Relaxed point defects in Y3Pt2Zn3 (Cmcm)

Each is one defect in a periodic cell, named by the atoms that it adds and removes. Nearby atoms may have rearranged, and its site needn't be the most stable one. Unless it was free, the lattice is the bulk crystal's, which may come from another functional.

One Zn vacancy (Pt20Y30Zn29), relaxed in r2SCAN:
79
Lattice="0 -10.2427 0 -10.2516 5.1214 0 0 0 -15.6663" pbc="T T T"
Zn 0 -8.94 -15.154
Zn -6.153 -3.751 -15.152
Zn -2.066 -3.787 -15.153
Zn -8.185 1.335 -15.153
Zn -4.099 1.37 -15.152
Y -8.185 -5.915 -14.036
Y -4.085 -5.874 -13.961
Y 0 -5.917 -13.992
Y -6.166 -0.753 -13.961
Y -2.067 -0.793 -14.036
Pt -2.031 -8.062 -13.873
Pt -8.221 -2.941 -13.873
Pt -4.105 -2.904 -13.888
Pt 0 -2.893 -13.937
Pt -6.147 2.218 -13.888
Y 0 -8.765 -11.75
Zn -6.196 -6.539 -11.75
Zn -1.999 -6.501 -11.75
Y -6.188 -3.565 -11.75
Y -1.892 -3.479 -11.75
Zn -8.252 -1.379 -11.75
Zn -4.055 -1.417 -11.75
Y -8.359 1.643 -11.75
Y -4.064 1.556 -11.75
Pt -2.031 -8.062 -9.626
Pt -8.221 -2.941 -9.626
Pt -4.105 -2.904 -9.612
Pt 0 -2.893 -9.562
Pt -6.147 2.218 -9.612
Y -8.185 -5.915 -9.463
Y -4.085 -5.874 -9.538
Y 0 -5.917 -9.508
Y -6.166 -0.753 -9.538
Y -2.067 -0.793 -9.463
Zn 0 -8.94 -8.346
Zn -6.153 -3.751 -8.347
Zn -2.066 -3.787 -8.346
Zn -8.185 1.335 -8.346
Zn -4.099 1.37 -8.347
Zn -6.129 -6.467 -7.324
Zn -2.057 -6.463 -7.341
Zn -8.194 -1.342 -7.341
Zn -4.123 -1.346 -7.324
Zn 0 -1.303 -7.3
Y -8.194 -4.34 -6.162
Y -4.104 -4.343 -6.164
Y 0 -4.342 -6.166
Y -6.147 0.778 -6.164
Y -2.058 0.781 -6.162
Pt 0 -7.324 -6.074
Pt -2.052 -2.208 -6.071
Pt -8.2 2.914 -6.071
Pt -4.092 -7.319 -6.047
Pt -6.16 -2.198 -6.047
Zn 0 -8.828 -3.917
Y -6.155 -6.667 -3.917
Y -2.043 -6.661 -3.917
Zn -6.154 -3.711 -3.917
Zn -2.047 -3.706 -3.917
Y -8.209 -1.539 -3.917
Y -4.097 -1.546 -3.917
Y 0 -1.543 -3.917
Zn -8.205 1.415 -3.917
Zn -4.098 1.41 -3.917
Pt -4.092 -7.319 -1.787
Pt 0 -7.324 -1.759
Pt -6.16 -2.198 -1.787
Pt -2.052 -2.208 -1.762
Pt -8.2 2.914 -1.762
Y -8.194 -4.34 -1.671
Y -4.104 -4.343 -1.67
Y 0 -4.342 -1.667
Y -6.147 0.778 -1.67
Y -2.058 0.781 -1.671
Zn -6.129 -6.467 -0.509
Zn -2.057 -6.463 -0.492
Zn -8.194 -1.342 -0.492
Zn -4.123 -1.346 -0.509
Zn 0 -1.303 -0.533
